Relaxed structures from a DFT study of H on N's site at the threading mixed (a+c) dislocation in GaN (P63mc)

They can include metastable forms and reference structures, such as a clean host or a free molecule. Learned potentials proposed many of the starting structures, and made any amorphous part.

The defect in the dipole's cell (Ga336HN335, charge +2), relaxed in r2SCAN:
672
Lattice="19.2073 -19.3712 2.4399 18.9034 19.3712 -3.2153 0 0 10.3674" pbc="T T T"
N 21.727 9.209 -1.781
N 16.983 11.978 -1.841
N 20.194 11.976 -1.751
N 23.356 11.991 -1.799
N 15.527 14.822 -1.761
N 18.763 14.758 -1.64
N 21.947 14.758 -1.634
Ga 28.042 7.459 -1.527
Ga 13.702 10.125 -1.513
Ga 15.31 7.269 -1.37
Ga 26.46 10.167 -1.387
N 20.649 17.532 -1.425
N 17.472 17.561 -1.425
Ga 16.919 10.098 -1.256
Ga 15.383 12.922 -1.27
Ga 24.92 7.425 -1.218
Ga 23.315 10.156 -1.188
Ga 24.955 12.917 -1.194
Ga 26.62 4.717 -1.15
Ga 18.562 7.338 -1.14
Ga 21.768 7.383 -1.094
Ga 20.136 10.124 -1.145
Ga 18.608 12.887 -1.11
Ga 21.8 12.903 -1.088
Ga 23.513 4.648 -0.957
Ga 17.206 15.69 -0.969
Ga 20.341 4.607 -0.924
Ga 20.396 15.669 -0.927
Ga 28.588 2.077 -0.809
Ga 22.299 1.866 -0.652
Ga 25.452 1.917 -0.722
Ga 19.11 18.448 -0.704
Ga 35.352 0.964 -0.629
Ga 32.221 1.203 -0.611
Ga 19.143 1.818 -0.637
Ga 24.204 -0.883 -0.352
Ga 27.337 -0.807 -0.407
N 32.56 4.755 -0.404
N 7.089 4.645 -0.28
Ga 12.858 0.536 -0.135
Ga 34.168 3.759 -0.128
N 10.364 4.577 -0.109
N 8.872 7.403 -0.056
Ga 26.197 -3.62 0.004
Ga 9.892 0.841 0.026
Ga 3.582 0.92 0.05
Ga 6.744 0.913 0.036
N 10.536 10.216 0.124
Ga 29.516 -3.621 0.209
N 29.559 4.798 0.249
N 12.129 7.323 0.234
N 31.413 -4.444 0.275
Ga 16.796 -3.804 0.3
Ga 5.453 3.696 0.261
Ga 8.663 3.663 0.331
Ga 28.027 -6.385 0.373
N 13.732 4.402 0.407
N 27.986 7.472 0.41
Ga 7.217 6.47 0.455
N 13.741 10.16 0.456
Ga 11.936 3.569 0.558
Ga 10.435 6.409 0.649
N 15.342 7.271 0.601
N 26.415 10.184 0.556
N 12.212 -4.773 0.708
Ga 31.189 4.079 0.706
N 24.9 7.417 0.727
N 16.934 10.109 0.708
N 15.4 12.947 0.694
Ga 15.406 -6.592 0.814
Ga 31.303 -6.364 0.84
N 26.6 4.69 0.791
N 18.578 7.322 0.822
N 20.13 10.129 0.811
N 23.29 10.165 0.762
N 18.594 12.908 0.849
N 24.908 12.947 0.754
N 17.137 4.497 0.922
Ga 29.612 6.617 0.861
N 21.769 7.371 0.859
Ga 12.091 9.192 0.893
N 21.767 12.926 0.865
N 33.494 -1.687 1.016
N 20.369 4.576 1.035
N 23.526 4.623 0.993
Ga 13.683 6.278 1.028
Ga 28.027 9.28 1.04
N 17.168 15.716 0.989
N 20.349 15.701 1.027
N 28.653 2.01 1.129
Ga 13.741 12.01 1.131
N 7.563 -7.387 1.221
Ga 13.854 -4.064 1.169
N 25.492 1.883 1.232
Ga 15.302 9.15 1.21
N 19.059 18.487 1.248
Ga 12.286 -6.584 1.316
N 9.237 -4.666 1.253
Ga 33.184 -3.561 1.32
N 35.357 1.017 1.332
N 32.239 1.31 1.315
N 16.018 1.634 1.342
N 19.173 1.775 1.322
N 22.334 1.832 1.304
Ga 26.508 6.537 1.292
Ga 24.891 9.251 1.327
N 30.29 -0.543 1.351
Ga 28.192 3.839 1.384
Ga 16.967 6.387 1.406
Ga 18.533 9.185 1.411
Ga 21.733 9.221 1.449
Ga 16.971 11.959 1.377
Ga 23.359 11.99 1.435
Ga 10.703 -9.237 1.48
N 6.177 -4.608 1.487
N 27.338 -0.824 1.524
Ga 20.202 6.444 1.542
Ga 23.379 6.481 1.504
Ga 20.185 11.967 1.476
Ga 15.522 14.769 1.452
N 11.211 -1.985 1.551
N 21.08 -0.968 1.641
N 24.232 -0.92 1.6
Ga 15.607 3.504 1.578
Ga 18.746 14.733 1.581
Ga 21.931 14.743 1.596
N 8.07 -1.848 1.675
N 14.769 -1.368 1.691
N 17.906 -1.062 1.707
Ga 18.815 3.646 1.734
Ga 25.133 3.742 1.656
Ga 9.177 -6.502 1.764
Ga 10.842 -3.823 1.835
N 4.911 -1.832 1.757
Ga 35.164 -0.865 1.755
N 12.84 0.57 1.795
Ga 21.999 3.697 1.751
N 34.143 3.844 1.805
Ga 17.459 17.529 1.799
Ga 20.626 17.51 1.802
N 23.03 -3.711 1.923
Ga 32.106 -0.613 1.853
Ga 27.141 1.055 1.943
N 19.877 -3.755 2.001
N 26.229 -3.664 1.956
N 3.604 0.943 2.005
N 6.768 0.942 1.99
N 9.907 0.885 1.978
Ga 23.962 0.957 2.017
Ga 30.358 1.456 1.985
N 23.076 -14.724 2.119
Ga 7.783 -3.707 2.124
N 29.44 -3.516 2.099
Ga 17.673 0.824 2.091
Ga 20.804 0.908 2.059
Ga 33.849 1.995 2.13
N 19.901 -14.729 2.183
N 21.63 -6.492 2.173
N 24.826 -6.456 2.159
N 16.776 -3.888 2.236
Ga 28.987 -1.643 2.216
Ga 14.661 0.573 2.239
N 5.479 3.723 2.219
N 21.635 -11.984 2.261
N 24.837 -11.963 2.25
N 20.098 -9.255 2.344
N 23.278 -9.225 2.253
N 26.5 -9.185 2.325
N 28.07 -6.376 2.34
Ga 4.654 -3.691 2.252
Ga 25.858 -1.78 2.329
N 8.695 3.703 2.294
N 16.773 -14.679 2.368
N 18.474 -11.982 2.416
N 18.48 -6.546 2.354
Ga 19.551 -1.889 2.421
Ga 22.704 -1.84 2.358
Ga 12.886 -1.402 2.394
Ga 9.718 -1.002 2.377
Ga 6.537 -0.929 2.447
N 7.243 6.495 2.416
Ga 19.624 -18.454 2.526
Ga 16.393 -2.042 2.517
Ga 3.368 -0.923 2.49
N 11.971 3.6 2.518
N 31.073 3.75 2.521
N 16.943 -9.266 2.6
Ga 24.656 -4.581 2.642
N 10.471 6.435 2.615
Ga 21.484 -15.685 2.719
N 15.337 -11.95 2.73
Ga 21.487 -4.628 2.67
Ga 11.573 1.699 2.71
Ga 2.059 1.846 2.732
Ga 8.396 1.819 2.722
Ga 5.225 1.852 2.709
Ga 18.342 -15.683 2.828
Ga 23.231 -12.907 2.847
Ga 23.241 -7.373 2.831
N 15.348 -6.567 2.752
N 31.374 -6.32 2.798
Ga 18.39 -4.691 2.839
Ga 27.92 -4.465 2.776
Ga 32.685 4.688 2.841
N 29.552 6.547 2.796
Ga 20.068 -12.924 2.93
Ga 21.703 -10.157 2.927
Ga 24.882 -10.122 2.909
Ga 20.093 -7.417 2.934
Ga 26.447 -7.317 2.901
Ga 7.109 4.616 2.941
N 12.122 9.202 2.866
Ga 28.09 -10.114 3.048
N 13.795 -9.246 2.99
N 13.736 -3.782 2.986
N 13.74 6.297 3.005
N 27.979 9.247 2.981
Ga 18.557 -10.172 3.101
Ga 10.367 4.53 3.103
N 13.725 12.071 3.1
Ga 16.942 -12.899 3.159
N 12.21 -11.901 3.176
Ga 16.974 -7.447 3.216
Ga 29.678 -7.281 3.184
N 26.457 6.487 3.236
Ga 8.858 7.381 3.16
N 15.32 9.166 3.18
N 12.224 -6.53 3.255
Ga 15.324 -4.727 3.311
N 33.164 -3.568 3.274
N 28.105 3.737 3.324
N 24.864 9.231 3.273
Ga 10.495 10.194 3.337
N 16.975 11.983 3.344
Ga 15.42 -10.15 3.426
N 10.646 -9.209 3.42
N 16.988 6.374 3.371
Ga 12.086 7.29 3.443
N 18.54 9.187 3.371
N 21.725 9.21 3.402
N 20.191 11.977 3.433
N 23.355 11.992 3.384
N 15.503 14.824 3.418
Ga 31.506 -4.518 3.522
N 15.543 3.518 3.516
Ga 29.692 4.759 3.47
N 20.191 6.422 3.498
N 23.347 6.448 3.454
N 18.758 14.757 3.541
N 21.945 14.758 3.549
Ga 13.835 -12.81 3.568
N 25.073 3.689 3.602
Ga 13.761 4.409 3.64
Ga 13.848 -7.447 3.651
N 9.116 -6.463 3.707
N 35.124 -0.832 3.704
N 18.774 3.617 3.691
N 21.953 3.655 3.705
Ga 28.044 7.459 3.652
Ga 13.692 10.144 3.656
Ga 12.275 -10.106 3.848
N 10.746 -3.739 3.77
N 32.101 -0.606 3.777
Ga 15.306 7.275 3.81
Ga 26.46 10.168 3.796
N 20.649 17.532 3.758
N 17.476 17.56 3.756
N 27.085 1.013 3.906
N 30.292 1.31 3.934
Ga 16.915 10.102 3.925
Ga 15.37 12.929 3.908
Ga 12.36 -4.728 3.954
N 17.626 0.784 4.04
N 20.755 0.859 4.013
N 23.908 0.905 3.973
Ga 26.623 4.721 4.03
Ga 18.56 7.34 4.043
Ga 24.92 7.426 3.965
Ga 20.134 10.125 4.038
Ga 23.314 10.157 3.996
Ga 24.955 12.917 3.989
Ga 10.719 -7.415 4.109
N 7.714 -3.658 4.07
N 28.884 -1.676 4.136
N 33.822 2.066 4.088
Ga 17.089 4.546 4.135
Ga 21.767 7.385 4.089
Ga 18.604 12.887 4.072
Ga 21.798 12.903 4.096
N 4.596 -3.651 4.202
Ga 33.492 -1.737 4.245
N 14.623 0.545 4.172
Ga 23.511 4.652 4.226
Ga 17.2 15.691 4.203
N 22.656 -1.891 4.312
N 25.809 -1.827 4.287
N 12.832 -1.328 4.329
N 9.657 -0.949 4.336
Ga 20.339 4.609 4.26
Ga 20.394 15.669 4.254
N 19.503 -1.943 4.375
N 3.312 -0.882 4.443
N 6.476 -0.882 4.402
Ga 28.613 2.09 4.365
N 19.638 -18.425 4.481
Ga 7.589 -7.384 4.462
Ga 9.267 -4.69 4.497
N 16.393 -2.119 4.467
Ga 19.142 1.82 4.546
Ga 22.297 1.87 4.531
Ga 25.449 1.935 4.456
Ga 19.109 18.446 4.479
N 21.446 -4.667 4.621
N 24.649 -4.609 4.602
Ga 30.325 -0.575 4.581
Ga 35.344 0.96 4.552
Ga 32.182 1.229 4.551
Ga 15.992 1.707 4.565
N 21.502 -15.662 4.673
Ga 6.171 -4.622 4.723
N 11.51 1.785 4.668
N 2.003 1.885 4.685
N 5.177 1.893 4.664
N 8.355 1.869 4.679
N 18.346 -15.652 4.778
N 23.244 -12.887 4.802
N 23.233 -7.382 4.787
N 18.318 -4.747 4.784
N 27.972 -4.456 4.77
Ga 11.158 -2.073 4.785
Ga 24.194 -0.876 4.825
Ga 27.311 -0.753 4.755
N 32.61 4.813 4.772
N 20.063 -12.907 4.879
N 21.695 -10.152 4.878
N 24.899 -10.109 4.867
N 20.054 -7.435 4.881
N 26.477 -7.307 4.866
Ga 8.04 -1.882 4.902
Ga 14.74 -1.288 4.928
Ga 17.882 -1 4.929
Ga 21.048 -0.926 4.868
N 7.089 4.646 4.904
N 18.525 -10.171 5.046
N 28.122 -10.101 5.014
Ga 4.885 -1.853 4.985
Ga 12.858 0.536 5.049
N 16.915 -12.875 5.101
Ga 23.003 -3.674 5.146
Ga 34.179 3.768 5.052
N 10.363 4.577 5.075
N 8.873 7.406 5.128
Ga 18.104 -17.513 5.24
N 16.909 -7.477 5.158
N 29.727 -7.275 5.156
N 15.209 -4.818 5.248
Ga 19.86 -3.714 5.233
Ga 26.205 -3.605 5.16
Ga 29.526 -3.269 5.245
Ga 9.892 0.841 5.21
Ga 3.58 0.919 5.233
Ga 6.743 0.913 5.22
Ga 23.116 -14.75 5.348
N 10.539 10.228 5.311
Ga 19.961 -14.76 5.417
N 15.367 -10.165 5.366
Ga 21.628 -6.464 5.404
Ga 24.807 -6.422 5.384
Ga 5.453 3.696 5.445
N 29.537 4.828 5.415
N 12.128 7.323 5.417
N 13.77 -12.848 5.506
Ga 21.669 -11.993 5.494
Ga 24.849 -11.971 5.475
Ga 23.284 -9.214 5.481
Ga 26.488 -9.174 5.541
Ga 28.05 -6.325 5.53
N 31.247 -4.351 5.451
Ga 16.797 -3.803 5.482
Ga 8.662 3.663 5.515
Ga 16.864 -14.718 5.611
Ga 20.127 -9.244 5.581
N 13.774 -7.483 5.59
Ga 18.502 -6.514 5.594
N 13.729 4.402 5.59
Ga 7.219 6.47 5.639
N 27.978 7.483 5.593
N 13.747 10.142 5.63
Ga 18.533 -11.994 5.655
Ga 11.936 3.569 5.742
N 26.413 10.188 5.74
N 12.213 -10.138 5.787
Ga 16.994 -9.27 5.84
Ga 31.203 4.214 5.818
Ga 10.435 6.408 5.832
N 15.343 7.266 5.783
N 12.212 -4.772 5.892
N 24.899 7.417 5.911
N 16.936 10.106 5.891
N 23.29 10.165 5.945
N 15.408 12.948 5.882
N 24.908 12.949 5.938
Ga 15.411 -11.974 5.968
N 10.653 -7.437 6.048
Ga 15.407 -6.59 5.997
Ga 31.277 -6.297 5.969
N 26.599 4.69 5.973
Ga 29.603 6.64 6.042
N 18.578 7.321 6.006
N 21.769 7.371 6.043
N 20.131 10.128 5.994
N 18.599 12.908 6.032
N 21.769 12.926 6.049
N 17.138 4.495 6.105
Ga 12.091 9.189 6.076
Ga 13.854 -9.269 6.233
N 33.514 -1.676 6.2
N 20.37 4.575 6.219
N 23.528 4.622 6.177
Ga 13.683 6.275 6.211
Ga 28.024 9.288 6.225
N 17.207 15.723 6.165
N 20.361 15.703 6.209
N 30.418 -1.406 6.34
N 28.719 2.004 6.328
Ga 13.776 11.959 6.316
Ga 12.283 -11.928 6.419
N 7.563 -7.386 6.404
N 9.237 -4.665 6.436
Ga 13.854 -4.063 6.351
N 25.508 1.884 6.417
Ga 15.31 9.138 6.394
N 19.064 18.489 6.432
Ga 12.286 -6.583 6.499
Ga 33.165 -3.537 6.475
N 35.347 1.002 6.51
N 32.141 1.201 6.509
N 16.019 1.633 6.526
N 19.175 1.775 6.505
N 22.339 1.832 6.488
Ga 26.507 6.539 6.476
Ga 24.891 9.251 6.51
Ga 28.193 3.846 6.554
Ga 16.969 6.383 6.59
Ga 18.535 9.183 6.595
Ga 21.734 9.22 6.633
Ga 16.982 11.953 6.562
Ga 23.361 11.99 6.618
Ga 15.601 14.772 6.643
Ga 10.702 -9.236 6.662
N 6.176 -4.607 6.671
N 11.211 -1.984 6.735
N 27.341 -0.811 6.718
Ga 20.203 6.443 6.726
Ga 23.379 6.48 6.688
Ga 20.189 11.965 6.659
N 21.079 -0.966 6.825
N 24.231 -0.917 6.781
Ga 15.61 3.503 6.764
Ga 25.134 3.743 6.841
Ga 18.769 14.732 6.767
Ga 21.938 14.743 6.78
Ga 9.176 -6.502 6.947
N 4.911 -1.831 6.94
N 8.07 -1.848 6.859
N 14.769 -1.368 6.874
N 17.906 -1.062 6.89
Ga 35.162 -0.877 6.938
Ga 18.816 3.645 6.917
Ga 22 3.697 6.935
Ga 10.841 -3.822 7.018
Ga 32.03 -0.708 7.041
N 12.84 0.569 6.978
N 34.12 3.8 6.985
Ga 17.467 17.533 6.985
Ga 20.63 17.511 6.986
N 23.018 -3.708 7.103
N 26.184 -3.659 7.13
Ga 27.165 1.084 7.135
N 18.045 -17.469 7.194
N 19.873 -3.753 7.184
H 28.932 -3.522 7.198
N 3.602 0.943 7.188
N 6.767 0.942 7.174
N 9.907 0.885 7.161
Ga 20.807 0.909 7.243
Ga 23.969 0.96 7.201
N 23.077 -14.724 7.303
N 24.826 -6.453 7.344
Ga 7.782 -3.707 7.308
Ga 17.674 0.825 7.275
Ga 30.486 1.903 7.296
Ga 33.823 1.938 7.292
N 19.904 -14.728 7.367
N 21.638 -11.983 7.444
N 24.839 -11.962 7.433
N 23.28 -9.225 7.436
N 21.631 -6.491 7.357
N 16.776 -3.886 7.419
Ga 4.653 -3.691 7.435
Ga 14.661 0.573 7.423
N 5.477 3.722 7.402
N 20.102 -9.253 7.528
N 26.504 -9.184 7.505
N 18.483 -6.543 7.537
N 28.082 -6.367 7.502
Ga 22.7 -1.837 7.542
Ga 25.838 -1.771 7.516
Ga 28.937 -1.554 7.457
N 8.694 3.702 7.478
N 16.785 -14.672 7.556
N 18.481 -11.978 7.6
Ga 19.55 -1.888 7.605
Ga 12.886 -1.403 7.578
Ga 9.718 -1.002 7.56
Ga 6.537 -0.929 7.63
N 31.052 3.776 7.632
N 7.242 6.493 7.599
Ga 19.62 -18.456 7.709
Ga 16.393 -2.041 7.701
Ga 3.368 -0.923 7.673
N 11.971 3.599 7.701
N 16.95 -9.258 7.782
Ga 24.621 -4.582 7.83
N 10.472 6.432 7.798
Ga 21.485 -15.686 7.903
N 15.355 -11.929 7.91
N 15.35 -6.564 7.936
Ga 21.48 -4.627 7.854
Ga 11.573 1.698 7.894
Ga 2.055 1.845 7.915
Ga 8.395 1.818 7.906
Ga 5.224 1.851 7.893
Ga 18.346 -15.684 8.012
Ga 23.232 -12.907 8.031
Ga 23.24 -7.375 8.015
N 31.399 -6.322 7.956
Ga 18.389 -4.688 8.023
Ga 27.758 -4.518 7.955
Ga 32.697 4.662 8.037
N 29.552 6.541 7.979
N 12.128 9.196 8.048
Ga 20.071 -12.924 8.114
Ga 21.704 -10.157 8.11
Ga 24.883 -10.123 8.091
Ga 20.093 -7.417 8.118
Ga 26.445 -7.326 8.078
Ga 7.108 4.614 8.125
Ga 28.093 -10.111 8.232
N 13.798 -9.241 8.174
N 13.736 -3.781 8.17
N 13.742 6.293 8.189
N 27.98 9.245 8.165
Ga 16.948 -12.894 8.343
Ga 18.56 -10.17 8.285
Ga 10.367 4.528 8.287
Ga 8.857 7.376 8.344
N 13.746 12.04 8.283
N 12.215 -11.892 8.362
Ga 16.977 -7.442 8.4
Ga 29.694 -7.27 8.373
N 12.225 -6.528 8.438
N 33.255 -3.549 8.438
N 26.458 6.483 8.42
N 15.327 9.156 8.364
Ga 15.324 -4.725 8.495
N 28.106 3.732 8.499
N 24.865 9.229 8.457
Ga 10.497 10.179 8.521
Ga 15.428 -10.136 8.61
N 10.646 -9.206 8.604
N 16.991 6.37 8.555
N 23.349 6.444 8.638
Ga 12.088 7.285 8.627
N 18.544 9.184 8.555
N 15.545 3.516 8.701
Ga 29.673 4.775 8.688
N 20.193 6.42 8.682
Ga 13.858 -12.768 8.754
Ga 13.849 -7.443 8.834
N 25.077 3.678 8.787
Ga 13.763 4.406 8.825
N 9.116 -6.462 8.891
Ga 31.854 -4.713 8.858
N 35.127 -0.832 8.893
N 18.776 3.615 8.875
N 21.955 3.652 8.888
Ga 12.276 -10.097 9.03
N 10.746 -3.738 8.954
N 32.073 -0.626 8.971
Ga 12.36 -4.726 9.138
N 27.092 0.974 9.087
N 30.297 1.338 9.113
N 17.627 0.783 9.224
N 20.757 0.857 9.196
N 23.91 0.896 9.156
N 33.831 2.054 9.242
Ga 10.72 -7.412 9.293
N 7.715 -3.657 9.253
Ga 17.091 4.544 9.32
N 4.6 -3.65 9.385
N 28.975 -1.8 9.35
Ga 33.498 -1.733 9.43
N 14.624 0.545 9.355
N 22.663 -1.894 9.496
N 25.821 -1.848 9.466
N 12.833 -1.328 9.513
N 9.658 -0.949 9.52
Ga 7.589 -7.381 9.646
N 19.505 -1.945 9.559
N 3.314 -0.881 9.627
N 6.477 -0.881 9.586
N 19.633 -18.427 9.665
Ga 9.268 -4.689 9.681
N 16.393 -2.12 9.652
Ga 15.993 1.706 9.749
N 21.444 -4.669 9.806
N 24.644 -4.617 9.79
Ga 30.314 -0.552 9.807
N 5.178 1.893 9.847
N 21.498 -15.663 9.856
Ga 6.173 -4.621 9.907
N 27.93 -4.543 9.894
N 11.51 1.785 9.852
N 2.006 1.886 9.868
N 8.355 1.869 9.862
N 18.339 -15.658 9.962
N 23.241 -12.89 9.985
N 24.893 -10.117 10.049
N 23.228 -7.388 9.97
N 26.465 -7.333 10.043
N 18.316 -4.749 9.968
Ga 11.158 -2.072 9.969
N 20.058 -12.911 10.063
N 21.691 -10.155 10.062
N 20.051 -7.439 10.065
Ga 8.04 -1.881 10.086
Ga 14.74 -1.288 10.112
Ga 17.883 -1.001 10.113
Ga 21.051 -0.928 10.053
N 18.52 -10.177 10.23
N 28.121 -10.107 10.197
Ga 4.887 -1.853 10.169
N 16.903 -12.891 10.286
N 16.906 -7.481 10.342
N 29.736 -7.28 10.343
Ga 23 -3.677 10.337
Ga 18.096 -17.519 10.424
N 15.208 -4.819 10.432
Ga 19.859 -3.715 10.419
Ga 23.113 -14.752 10.532
Ga 19.955 -14.763 10.601
N 15.362 -10.176 10.552
Ga 21.625 -6.468 10.589
Ga 24.802 -6.432 10.57
N 13.761 -12.875 10.694
Ga 21.665 -11.996 10.678
Ga 24.845 -11.977 10.66
Ga 23.28 -9.218 10.666
Ga 26.481 -9.192 10.73
Ga 16.848 -14.739 10.792
Ga 18.525 -12.003 10.839
Ga 20.122 -9.248 10.765
N 13.774 -7.485 10.774
Ga 18.5 -6.518 10.779
N 12.212 -10.143 10.97
Ga 16.99 -9.276 11.026
Ga 15.405 -11.986 11.158
N 10.654 -7.439 11.232
Ga 13.853 -9.272 11.418
Ga 12.282 -11.931 11.606
N 18.05 -17.469 12.377
